Relaxed point defects in AlTe (C2/m)

Each is one defect in a periodic cell, named by the atoms that it adds and removes. Nearby atoms may have rearranged, and its site needn't be the most stable one. Unless it was free, the lattice is the bulk crystal's, which may come from another functional.

One Al vacancy (Al31Te32), relaxed in r2SCAN+rVV10:
63
Lattice="3.82 8.1629 -7.6411 3.82 -8.1629 -7.6411 -4.6871 0 -23.3486" pbc="T T T"
Al 2.654 0 -37.403
Al 2.1 -2.047 -34.184
Al 2.1 2.047 -34.184
Te 2.158 0 -32.472
Al -1.172 -4.087 -29.764
Al -1.188 0 -29.767
Al -1.172 4.087 -29.764
Te 0.082 -6.12 -28.499
Te 0.056 -2.036 -28.498
Te 0.056 2.036 -28.498
Te 0.082 6.12 -28.499
Al 4.201 0 -27.595
Al -1.747 -2.033 -26.542
Al -1.747 2.033 -26.542
Te 2.391 -4.067 -25.665
Te 2.391 4.067 -25.665
Te 2.416 0 -25.632
Te -1.687 -4.074 -24.825
Te -1.69 0 -24.821
Te -1.687 4.074 -24.825
Al 3.639 -2.059 -24.368
Al 3.639 2.059 -24.368
Al 3.109 -2.039 -21.874
Al 3.109 2.039 -21.874
Te 0.356 -6.119 -21.668
Te 0.356 6.119 -21.668
Te 0.511 -1.847 -21.304
Te 0.511 1.847 -21.304
Te 4.077 0 -20.487
Al 0.389 -4.096 -19.955
Al 0.389 4.096 -19.955
Al 1.461 0 -19.321
Al 2.533 -4.096 -18.69
Al 2.533 4.096 -18.69
Te -1.157 0 -18.161
Te 2.408 -1.847 -17.34
Te 2.408 1.847 -17.34
Te 2.561 -6.12 -16.977
Te 2.561 6.12 -16.977
Al -0.191 -2.038 -16.772
Al -0.191 2.038 -16.772
Al -0.722 -2.06 -14.279
Al -0.722 2.06 -14.279
Te 4.606 -4.074 -13.831
Te 4.61 0 -13.835
Te 4.606 4.074 -13.831
Te 0.528 -4.066 -12.983
Te 0.5 0 -13.015
Te 0.528 4.066 -12.983
Al 4.667 -2.033 -12.115
Al 4.667 2.033 -12.115
Al -1.284 0 -11.05
Te 2.838 -6.12 -10.157
Te 2.865 -2.036 -10.157
Te 2.865 2.036 -10.157
Te 2.838 6.12 -10.157
Al 4.092 -4.087 -8.892
Al 4.109 0 -8.888
Al 4.092 4.087 -8.892
Te 0.763 0 -6.185
Al 0.82 -2.047 -4.473
Al 0.82 2.047 -4.473
Al 0.265 0 -1.253
